Relaxed structures from a DFT study of a Si dangling bond (backed by two O and one Si) near the interface of SiO2 on Si(001) (model 2)

They can include metastable forms and reference structures, such as a clean host or a free molecule. Learned potentials proposed many of the starting structures, and made any amorphous part.

A reaction's end (FH6O84Si167, net moment 1 μB), relaxed in r2SCAN:
258
Lattice="12.1738 0 0 0 12.1738 0 0.0833 -0.0539 29.9199" pbc="T T T"
H 12.119 8.174 0.043
Si 9.06 6.93 0.195
Si 7.029 10.73 0.536
Si 4.094 5.238 0.647
O 7.845 7.913 0.656
Si 0.923 0.402 0.81
O 8.602 5.553 0.914
O 3.857 6.791 1.036
H 3.518 1.223 1.119
Si 10.055 2.998 1.115
Si 11.157 7.747 1.073
O 2.041 11.419 1.122
Si 4.904 1.749 1.21
Si 0.013 4.086 1.221
Si 10.905 11.636 1.263
Si 7.312 8.829 1.929
O 2.984 9.099 1.862
Si 6.145 0.045 2.2
Si 8.726 4.59 2.233
Si 1.128 2.328 2.291
Si 4.732 3.755 2.35
Si 12.05 6.067 2.448
Si 3.535 7.648 2.39
Si 2.51 10.562 2.434
Si 9.916 1.138 2.49
Si 10.99 9.643 2.455
Si 6.726 4.277 3.52
Si 5.579 8 3.488
Si 7.918 0.662 3.628
Si 9.025 9.188 3.607
Si 4.347 11.498 3.598
Si 2.953 3.008 3.663
Si 1.791 6.681 3.684
Si 10.268 5.468 3.808
Si 0.634 10.225 3.81
Si 11.644 1.813 3.871
Si 6.12 6.133 4.879
Si 3.673 1.168 4.957
Si 7.298 2.486 4.973
Si 2.386 4.846 5.029
Si 9.633 7.358 5.03
Si 4.933 9.717 4.997
Si 8.484 10.996 5.003
Si 10.965 3.664 5.14
Si 1.221 8.437 5.149
Si 0.045 12.107 5.116
Si 5.478 1.842 6.332
Si 4.282 5.493 6.288
Si 1.89 0.574 6.399
Si 9.101 3.05 6.403
Si 7.846 6.716 6.384
Si 11.496 7.903 6.41
Si 3.098 9.104 6.385
Si 6.695 10.37 6.387
Si 10.327 11.55 6.385
Si 0.61 4.286 6.463
Si 6.089 0.027 7.718
Si 9.729 1.211 7.734
Si 1.243 2.415 7.744
Si 4.873 3.676 7.694
Si 8.492 4.891 7.742
Si 3.674 7.285 7.726
Si 7.271 8.544 7.749
Si 12.138 6.108 7.791
Si 10.93 9.741 7.76
Si 2.48 10.933 7.752
Si 7.914 0.608 9.086
Si 11.57 1.807 9.085
Si 3.056 3.061 9.089
Si 6.678 4.274 9.099
Si 10.312 5.492 9.124
Si 1.824 6.733 9.097
Si 5.456 7.937 9.112
Si 9.099 9.138 9.103
Si 0.613 10.354 9.086
Si 4.284 11.594 9.098
Si 7.284 2.419 10.436
Si 10.942 3.637 10.428
Si 2.434 4.896 10.434
Si 12.18 -0.011 10.468
Si 3.657 1.232 10.464
Si 6.092 6.122 10.455
Si 9.716 7.339 10.471
Si 1.214 8.556 10.476
Si 4.862 9.781 10.466
Si 8.52 10.97 10.461
Si 1.833 0.608 11.83
Si 5.476 1.827 11.832
Si 9.115 3.016 11.771
Si 0.591 4.285 11.767
Si 4.265 5.507 11.79
Si 7.899 6.756 11.836
Si 11.536 7.968 11.827
Si 3.029 9.215 11.831
Si 6.689 10.399 11.811
Si 10.357 11.534 11.834
Si 9.722 1.194 13.141
Si 1.237 2.476 13.115
Si 8.489 4.857 13.085
Si 12.114 6.106 13.11
Si 3.677 7.365 13.104
Si 6.027 -0.009 13.222
Si 4.903 3.688 13.152
Si 7.342 8.637 13.192
Si 10.971 9.754 13.291
Si 2.39 10.985 13.286
Si 11.584 1.832 14.424
Si 1.796 6.781 14.352
Si 7.886 0.604 14.508
Si 3.078 3.072 14.467
Si 6.728 4.296 14.527
Si 10.262 5.475 14.45
Si 5.5 7.995 14.472
Si 9.128 9.208 14.673
Si 0.584 10.383 14.739
Si 4.219 11.55 14.663
Si 2.541 5.019 15.65
Si 7.393 2.46 15.848
Si 10.95 3.635 15.752
Si 6.347 6.252 15.79
Si 3.651 1.303 15.916
Si 9.393 7.166 15.862
Si 12.133 0.181 15.993
Si 1.157 8.39 15.953
Si 4.787 9.635 16.019
Si 8.506 11.096 16.047
O 7.862 6.693 16.404
Si 0.609 4.505 16.897
Si 4.212 6.091 16.988
Si 11.496 7.316 17.107
Si 10.096 0.321 17.248
Si 5.535 1.998 17.175
Si 9.341 2.651 17.189
Si 1.788 0.933 17.308
Si 3.206 8.261 17.291
Si 6.666 10.244 17.268
O 12.122 5.87 17.55
O 5.271 3.408 17.939
H 2.155 11.98 18.205
O 5.888 0.948 18.363
Si 1.446 3.023 18.46
O 11.413 8.082 18.532
O 9.104 3.437 18.642
Si 4.24 4.445 18.63
O 3.035 8.488 18.919
O 2.871 3.642 18.995
Si 5.982 11.637 18.994
O 9.934 10.14 19.116
Si 10.483 11.64 19.391
Si 10.371 8.67 19.584
O 4.525 11.278 19.611
O 0.432 2.943 19.724
O 9.032 7.763 19.663
O 12.049 11.665 19.865
O 4.902 4.92 20.02
O 6.491 7.086 20.08
Si 8.87 3.21 20.237
O 7.055 11.665 20.209
O 7.894 1.942 20.422
Si 2.968 8.272 20.529
Si 7.744 7.948 20.629
O 9.629 0.017 20.658
O 2.325 -0.031 20.78
Si 5.343 6.221 20.85
H 7.373 9.352 20.773
O 10.289 2.88 20.938
Si 8.099 0.444 20.99
O 8.167 4.45 21.031
O 1.483 7.833 20.974
O 11.145 8.811 20.984
Si 3.653 11.22 20.969
Si 11.883 2.764 21.149
O 4.048 7.174 21.054
O 3.267 9.681 21.249
Si 0.75 12.096 21.175
O 0.188 1.333 21.726
O 11.651 6.428 21.835
Si 0.076 7.925 21.763
F 8.18 7.432 22.065
O 0.124 3.889 22.212
O 6.043 5.626 22.184
O 4.549 11.716 22.213
O 0.654 11.016 22.35
H 7.886 0.342 22.436
Si 7.279 4.592 22.404
O 6.699 3.124 22.787
Si 11.964 5.288 22.928
O 0.193 8.629 23.223
Si 12.229 10.203 23.594
O 8.163 5.078 23.672
O 1.096 5.778 23.724
O 10.699 10.695 23.801
Si 4.573 12.112 23.776
O 4.919 1.502 23.855
O 10.756 5.215 23.976
Si 6.121 2.511 24.169
O 3.117 11.819 24.41
Si 9.402 4.686 24.636
O 5.692 11.315 24.605
O 9.536 3.071 24.73
O 8.195 10.586 24.761
O 0.929 10.482 24.934
O 7.299 1.728 24.971
O 5.519 3.72 25.042
O 3.219 5.144 24.96
O 5.563 6.329 24.956
O 6.312 8.826 24.956
Si 9.715 11.026 25.041
Si 1.641 5.368 25.173
O 9.668 0.459 25.289
Si 6.719 10.335 25.345
Si 8.836 1.834 25.493
Si 4.725 5.046 25.466
Si 2.375 10.928 25.524
O 0.948 3.952 25.601
Si 6.04 7.551 25.889
O 3.289 9.65 25.913
O 9.227 5.368 26.099
O 1.318 6.586 26.199
O 10.284 10.095 26.232
O 2.908 2.453 26.522
O 7.391 7.182 26.693
O 0.449 1.522 26.797
Si 1.367 2.882 26.752
O 2.168 11.735 26.908
O 4.875 7.872 26.966
O 6.665 10.5 26.976
O 8.818 2.218 27.057
O 4.701 5.1 27.085
H 3.606 2.591 27.172
Si 8.281 5.966 27.268
Si 3.735 8.95 27.314
O 12.033 8.468 27.493
Si 1.101 7.391 27.591
Si 11.131 9.831 27.571
Si 0.895 0.205 27.663
O 7.288 4.77 27.751
O 12 11.179 27.826
O 2.437 8.242 27.966
O 5.423 2.877 28.066
O 1.137 3.65 28.141
Si 5.749 4.473 28.128
O 5.505 0.262 28.261
O 4.417 10.023 28.333
Si 5.833 10.835 28.356
O 9.285 0.123 28.506
O 9.143 6.557 28.512
Si 8.884 1.693 28.563
O 0.891 6.238 28.725
O 10.019 9.755 28.776
Si 5.86 1.644 29.036
O 1.244 0.733 29.158
O 7.453 1.791 29.302
Si 1.293 4.751 29.291
O 9.877 2.622 29.43
O 5.467 5.108 29.579
Si 9.397 11.064 29.59
O 2.863 4.701 29.747

A reaction's end (FH5O84Si167), relaxed in r2SCAN:
257
Lattice="12.1738 0 0 0 12.1738 0 0.0833 -0.0539 29.9199" pbc="T T T"
H 12.123 8.182 0.057
Si 9.069 6.952 0.208
Si 7.028 10.75 0.538
Si 4.108 5.249 0.666
O 7.852 7.937 0.659
Si 0.935 0.41 0.817
O 8.603 5.579 0.929
H 3.526 1.233 1.116
Si 10.062 3.011 1.09
O 3.859 6.799 1.057
Si 11.164 7.757 1.092
O 2.043 11.423 1.143
Si 4.912 1.761 1.218
Si 0.026 4.099 1.218
Si 10.909 11.645 1.258
Si 7.315 8.843 1.937
O 2.984 9.1 1.885
Si 6.146 0.054 2.212
Si 8.733 4.592 2.23
Si 1.133 2.336 2.298
Si 4.736 3.759 2.369
Si 3.538 7.65 2.414
Si 9.92 1.151 2.481
Si 12.053 6.069 2.464
Si 10.992 9.656 2.465
Si 2.511 10.564 2.454
Si 6.738 4.272 3.534
Si 5.586 7.999 3.505
Si 7.928 0.661 3.635
Si 9.03 9.187 3.619
Si 4.352 11.496 3.615
Si 2.956 3.004 3.68
Si 1.794 6.675 3.705
Si 10.272 5.457 3.821
Si 0.634 10.222 3.828
Si 11.646 1.812 3.875
Si 6.127 6.125 4.896
Si 3.675 1.162 4.976
Si 7.306 2.476 4.99
Si 9.636 7.348 5.044
Si 4.936 9.712 5.016
Si 8.489 10.992 5.017
Si 2.389 4.837 5.052
Si 0.046 12.105 5.13
Si 10.969 3.654 5.159
Si 1.219 8.429 5.169
Si 4.288 5.477 6.309
Si 1.892 0.561 6.419
Si 5.485 1.827 6.351
Si 9.109 3.031 6.427
Si 7.853 6.701 6.404
Si 11.498 7.884 6.433
Si 3.1 9.091 6.404
Si 6.701 10.357 6.405
Si 10.332 11.537 6.404
Si 0.615 4.268 6.487
Si 6.092 0.008 7.74
Si 4.879 3.656 7.718
Si 3.676 7.268 7.747
Si 9.735 1.189 7.763
Si 1.247 2.395 7.773
Si 8.496 4.87 7.765
Si 12.139 6.085 7.819
Si 7.276 8.527 7.769
Si 10.934 9.725 7.782
Si 2.48 10.917 7.776
Si 7.917 0.579 9.113
Si 11.581 1.773 9.12
Si 3.065 3.034 9.118
Si 6.684 4.245 9.127
Si 1.829 6.71 9.123
Si 5.461 7.913 9.134
Si 9.105 9.116 9.126
Si 0.617 10.328 9.116
Si 4.289 11.568 9.123
Si 10.315 5.456 9.156
Si 3.665 1.199 10.496
Si 7.285 2.384 10.469
Si 10.938 3.593 10.466
Si 2.438 4.87 10.459
Si 6.095 6.095 10.478
Si 9.722 7.312 10.491
Si 1.221 8.531 10.508
Si 4.867 9.752 10.494
Si 8.523 10.941 10.493
Si 12.192 12.128 10.514
Si 9.113 2.953 11.818
Si 0.595 4.244 11.789
Si 4.27 5.478 11.819
Si 6.693 10.363 11.847
Si 1.857 0.559 11.878
Si 5.481 1.786 11.872
Si 7.907 6.725 11.853
Si 11.54 7.933 11.855
Si 3.04 9.181 11.869
Si 10.359 11.498 11.874
Si 1.242 2.435 13.139
Si 8.496 4.819 13.093
Si 12.117 6.064 13.132
Si 3.683 7.33 13.145
Si 9.706 1.127 13.217
Si 4.898 3.653 13.179
Si 7.347 8.594 13.224
Si 10.975 9.715 13.326
Si 6.032 12.121 13.27
Si 2.428 10.937 13.354
Si 1.796 6.73 14.381
Si 11.595 1.788 14.454
Si 3.073 3.034 14.499
Si 6.738 4.261 14.529
Si 10.265 5.419 14.467
Si 5.514 7.951 14.515
Si 7.866 0.509 14.61
Si 9.132 9.156 14.709
Si 0.594 10.34 14.769
Si 4.266 11.494 14.757
Si 2.534 4.974 15.695
Si 10.966 3.594 15.779
Si 6.346 6.193 15.82
Si 7.397 2.441 15.856
Si 9.397 7.103 15.874
Si 12.143 0.136 16.021
Si 3.657 1.279 15.959
Si 1.152 8.341 15.973
Si 4.857 9.558 16.124
Si 8.487 10.971 16.171
O 7.86 6.651 16.445
Si 0.602 4.479 16.956
Si 4.215 6.018 17.037
Si 11.48 7.283 17.133
Si 5.556 1.981 17.19
Si 9.349 2.602 17.192
Si 10.097 0.269 17.259
Si 1.789 0.899 17.344
Si 3.203 8.213 17.291
O 12.117 5.85 17.61
Si 6.741 9.949 17.565
O 5.307 3.312 18.094
O 6.019 0.819 18.216
H 2.159 11.943 18.233
Si 1.447 2.985 18.51
O 11.321 8.094 18.525
O 9.149 3.385 18.648
Si 4.257 4.383 18.707
O 2.989 8.534 18.892
O 2.877 3.589 19.037
Si 6.016 11.606 19.033
O 9.878 10.164 19.203
Si 7.271 8.324 19.304
O 8.828 7.834 19.425
Si 10.475 11.654 19.42
O 6.265 7.052 19.453
Si 10.233 8.643 19.562
O 4.518 11.382 19.619
O 0.462 2.9 19.795
O 12.048 11.667 19.87
O 4.855 4.914 20.112
Si 8.909 3.231 20.248
O 7.051 11.746 20.266
O 7.89 2.009 20.503
Si 2.941 8.331 20.5
Si 5.379 6.346 20.643
O 9.64 0.091 20.669
F 6.985 9.131 20.655
O 2.32 0.031 20.803
O 1.446 7.901 20.948
Si 8.111 0.499 21.037
O 10.312 2.904 20.977
O 8.251 4.526 20.972
O 4.085 7.272 20.971
O 10.972 8.648 20.988
Si 3.648 11.275 20.974
Si 11.894 2.74 21.212
O 3.236 9.74 21.216
Si 0.746 12.092 21.183
Si 12.2 7.895 21.728
O 0.151 1.293 21.786
O 11.722 6.355 21.8
O 6.309 5.999 21.931
O 4.548 11.731 22.226
O 0.151 3.837 22.3
Si 7.348 4.801 22.306
O 0.662 10.956 22.302
H 7.926 0.387 22.485
O 6.603 3.423 22.752
Si 12.024 5.274 22.949
O 0.118 8.611 23.189
O 8.258 5.239 23.579
Si 12.228 10.189 23.569
O 4.969 1.584 23.748
O 1.164 5.788 23.716
Si 4.598 0.019 23.767
O 10.719 10.74 23.791
O 10.829 5.288 24.018
Si 6.122 2.646 24.093
O 3.142 11.923 24.425
Si 9.432 4.791 24.611
O 5.711 11.405 24.62
O 9.546 3.176 24.721
O 7.333 1.847 24.83
O 8.209 10.647 24.765
O 0.971 10.48 24.879
O 3.249 5.225 25.013
O 5.625 6.354 24.96
O 6.325 8.885 24.952
Si 9.73 11.096 25.022
O 5.5 3.746 25.089
O 9.674 0.539 25.227
Si 1.665 5.404 25.188
Si 6.729 10.398 25.341
Si 8.839 1.914 25.438
Si 4.755 5.102 25.502
Si 2.393 10.976 25.492
O 0.99 3.976 25.603
Si 6.058 7.607 25.884
O 3.327 9.711 25.876
O 9.209 5.46 26.072
O 1.287 6.619 26.197
O 10.306 10.18 26.224
O 2.926 2.455 26.566
O 7.391 7.256 26.727
O 0.462 1.556 26.814
Si 1.389 2.911 26.766
O 4.864 7.909 26.932
O 2.154 11.748 26.89
O 8.775 2.232 27.02
O 6.675 10.546 26.974
O 4.735 5.164 27.119
H 3.635 2.654 27.187
Si 8.286 6.029 27.273
Si 3.738 9.001 27.282
O 12.022 8.504 27.493
Si 1.098 7.434 27.586
Si 11.13 9.875 27.569
Si 0.906 0.231 27.671
O 7.311 4.819 27.76
O 2.431 8.303 27.925
O 12.005 11.213 27.851
O 5.437 2.922 28.082
O 1.141 3.699 28.14
Si 5.777 4.515 28.154
O 5.507 0.299 28.263
O 4.422 10.059 28.315
Si 5.837 10.872 28.352
O 9.284 0.152 28.493
Si 8.88 1.721 28.533
O 9.162 6.591 28.521
O 0.928 6.284 28.734
O 10.007 9.785 28.76
Si 5.867 1.678 29.042
O 1.274 0.745 29.167
O 7.461 1.823 29.297
Si 1.314 4.79 29.296
O 9.882 2.647 29.399
O 5.497 5.13 29.614
Si 9.394 11.093 29.581
O 2.886 4.718 29.747

A reaction's end (FH6O84Si167, net moment 1 μB), relaxed in HSE06:
258
Lattice="12.1738 0 0 0 12.1738 0 0.0833 -0.0539 29.9199" pbc="T T T"
H 12.095 8.147 0.071
Si 9.044 6.927 0.231
Si 7.021 10.728 0.56
Si 4.103 5.239 0.685
O 7.833 7.91 0.694
Si 0.934 0.395 0.845
O 8.594 5.554 0.954
Si 10.048 2.991 1.115
O 3.888 6.788 1.087
Si 11.142 7.733 1.112
H 3.529 1.215 1.17
Si 4.916 1.743 1.249
Si 0.007 4.079 1.243
O 2.044 11.416 1.172
Si 10.91 11.625 1.285
O 2.986 9.088 1.905
Si 7.308 8.829 1.964
Si 6.152 0.036 2.233
Si 1.127 2.324 2.315
Si 8.731 4.575 2.258
Si 4.74 3.747 2.384
Si 3.542 7.641 2.433
Si 9.92 1.132 2.503
Si 12.043 6.053 2.482
Si 10.99 9.635 2.485
Si 2.514 10.549 2.474
Si 5.585 7.994 3.527
Si 6.735 4.26 3.553
Si 9.027 9.177 3.635
Si 4.355 11.483 3.629
Si 7.929 0.648 3.654
Si 2.956 2.994 3.688
Si 1.791 6.664 3.712
Si 10.268 5.446 3.84
Si 0.634 10.207 3.841
Si 11.645 1.801 3.89
Si 6.128 6.116 4.907
Si 3.678 1.153 4.981
Si 7.306 2.466 5.002
Si 4.939 9.706 5.032
Si 8.491 10.982 5.031
Si 2.389 4.827 5.055
Si 9.634 7.34 5.055
Si 0.047 12.093 5.136
Si 10.969 3.644 5.17
Si 1.221 8.416 5.177
Si 4.288 5.469 6.31
Si 1.894 0.552 6.419
Si 5.484 1.819 6.356
Si 9.109 3.023 6.433
Si 7.853 6.693 6.412
Si 11.498 7.877 6.436
Si 3.102 9.083 6.409
Si 6.704 10.35 6.415
Si 10.335 11.528 6.409
Si 0.616 4.261 6.489
Si 6.095 0.003 7.742
Si 4.88 3.65 7.716
Si 3.679 7.26 7.746
Si 9.738 1.183 7.762
Si 1.25 2.388 7.768
Si 8.498 4.864 7.767
Si 12.141 6.081 7.817
Si 7.277 8.52 7.772
Si 10.937 9.717 7.782
Si 2.482 10.91 7.773
Si 7.921 0.575 9.107
Si 11.584 1.77 9.111
Si 3.066 3.029 9.111
Si 6.684 4.242 9.123
Si 1.832 6.707 9.117
Si 5.462 7.907 9.13
Si 9.107 9.109 9.123
Si 0.621 10.323 9.109
Si 4.29 11.563 9.117
Si 10.318 5.455 9.15
Si 2.442 4.866 10.447
Si 3.667 1.195 10.484
Si 7.289 2.381 10.456
Si 10.947 3.594 10.452
Si 6.097 6.092 10.472
Si 9.726 7.308 10.486
Si 1.226 8.527 10.498
Si 4.868 9.748 10.483
Si 8.527 10.937 10.482
Si 12.193 12.126 10.498
Si 9.12 2.956 11.794
Si 0.603 4.246 11.775
Si 4.27 5.476 11.807
Si 7.909 6.722 11.843
Si 11.546 7.933 11.843
Si 6.695 10.362 11.828
Si 1.855 0.558 11.859
Si 5.486 1.782 11.852
Si 3.042 9.18 11.855
Si 10.365 11.493 11.856
Si 1.25 2.436 13.118
Si 8.501 4.814 13.076
Si 12.125 6.065 13.116
Si 3.683 7.33 13.129
Si 9.715 1.132 13.181
Si 4.908 3.649 13.155
Si 7.351 8.597 13.201
Si 6.032 12.119 13.247
Si 10.982 9.715 13.31
Si 2.424 10.939 13.33
Si 11.599 1.786 14.421
Si 10.274 5.416 14.441
Si 1.795 6.74 14.369
Si 3.086 3.029 14.47
Si 6.742 4.255 14.509
Si 5.516 7.956 14.487
Si 7.879 0.518 14.562
Si 9.133 9.163 14.682
Si 4.258 11.496 14.724
Si 0.601 10.338 14.755
Si 10.97 3.585 15.748
Si 2.552 4.975 15.654
Si 7.399 2.427 15.83
Si 6.359 6.199 15.781
Si 9.4 7.105 15.837
Si 3.665 1.279 15.935
Si 12.155 0.144 15.99
Si 1.149 8.342 15.976
Si 4.849 9.567 16.08
Si 8.49 10.994 16.115
O 7.873 6.639 16.4
Si 0.621 4.463 16.901
Si 4.231 6.031 16.986
Si 11.469 7.261 17.118
Si 10.105 0.275 17.209
Si 5.563 1.973 17.176
Si 9.35 2.592 17.156
Si 1.796 0.915 17.321
Si 3.216 8.212 17.269
O 12.123 5.825 17.537
Si 6.743 9.976 17.486
O 5.322 3.338 18.026
H 2.169 11.964 18.214
O 5.987 0.845 18.253
Si 1.471 3.008 18.481
O 9.123 3.347 18.62
O 11.285 7.961 18.56
Si 4.282 4.404 18.655
O 3.025 8.485 18.884
O 2.905 3.611 18.988
Si 6.019 11.591 18.998
O 10.018 10.15 19.087
Si 7.265 8.438 19.356
Si 10.526 11.657 19.359
O 8.813 7.911 19.525
O 6.293 7.135 19.554
Si 10.258 8.645 19.572
O 4.541 11.349 19.629
O 0.502 2.966 19.778
O 12.091 11.726 19.829
O 4.892 4.934 20.053
Si 8.908 3.173 20.22
O 7.082 11.66 20.219
O 7.917 1.934 20.484
Si 2.965 8.298 20.491
O 9.668 0.03 20.619
Si 5.395 6.339 20.661
O 2.343 -0.001 20.822
O 10.331 2.863 20.911
O 1.474 7.867 20.939
Si 8.138 0.415 20.998
O 8.251 4.454 20.97
O 4.089 7.24 21.003
O 11.04 8.693 20.975
Si 3.67 11.243 20.977
Si 11.911 2.768 21.174
O 3.247 9.71 21.204
Si 0.762 12.12 21.163
Si 0.062 7.903 21.72
O 0.207 1.338 21.753
O 11.713 6.385 21.828
O 6.307 5.937 21.941
F 8.619 9.738 22.065
O 4.558 11.683 22.243
O 0.102 3.863 22.285
Si 7.351 4.741 22.298
O 0.584 11.007 22.295
H 7.956 0.314 22.446
H 9.377 9.948 22.563
O 6.603 3.367 22.744
Si 12 5.287 22.962
O 0.168 8.632 23.175
O 8.251 5.181 23.576
Si 12.217 10.199 23.558
O 1.143 5.764 23.741
Si 4.608 -0.024 23.78
O 4.986 1.538 23.764
O 10.651 10.642 23.782
O 10.806 5.302 24.032
Si 6.126 2.614 24.094
O 3.153 11.891 24.438
Si 9.42 4.778 24.624
O 5.714 11.365 24.64
O 7.35 1.843 24.84
O 9.566 3.168 24.753
O 0.937 10.53 24.867
O 8.212 10.633 24.865
O 3.225 5.188 25.033
O 5.589 6.339 24.96
O 6.334 8.856 24.981
O 5.487 3.726 25.063
Si 9.732 11.085 25.064
O 9.698 0.53 25.201
Si 1.643 5.38 25.211
Si 8.855 1.9 25.445
Si 6.718 10.367 25.386
Si 4.739 5.072 25.496
Si 2.368 10.977 25.502
O 0.961 3.961 25.638
Si 6.027 7.577 25.897
O 3.258 9.69 25.907
O 9.174 5.45 26.08
O 1.272 6.597 26.217
O 10.362 10.2 26.247
O 2.895 2.432 26.567
Si 1.367 2.894 26.794
O 7.341 7.208 26.758
O 0.433 1.546 26.864
O 4.824 7.894 26.924
O 2.132 11.759 26.89
O 8.795 2.184 27.03
O 6.638 10.518 27.012
O 4.74 5.128 27.111
H 3.607 2.607 27.188
Si 8.256 5.995 27.296
Si 3.704 8.978 27.299
O 12.017 8.487 27.517
Si 1.081 7.405 27.607
Si 11.144 9.864 27.609
Si 0.901 0.223 27.708
O 7.299 4.772 27.78
O 12.026 11.188 27.913
O 2.414 8.265 27.954
O 5.408 2.888 28.101
O 1.157 3.679 28.173
Si 5.761 4.477 28.161
O 5.464 0.264 28.303
O 4.395 10.023 28.337
Si 5.804 10.842 28.388
O 9.29 0.133 28.528
O 9.124 6.564 28.544
Si 8.871 1.695 28.551
O 0.897 6.258 28.75
O 10.003 9.773 28.776
Si 5.844 1.646 29.06
O 1.281 0.731 29.198
O 7.44 1.782 29.283
Si 1.296 4.775 29.326
O 9.849 2.632 29.428
O 5.469 5.103 29.61
Si 9.391 11.073 29.61
O 2.857 4.729 29.802
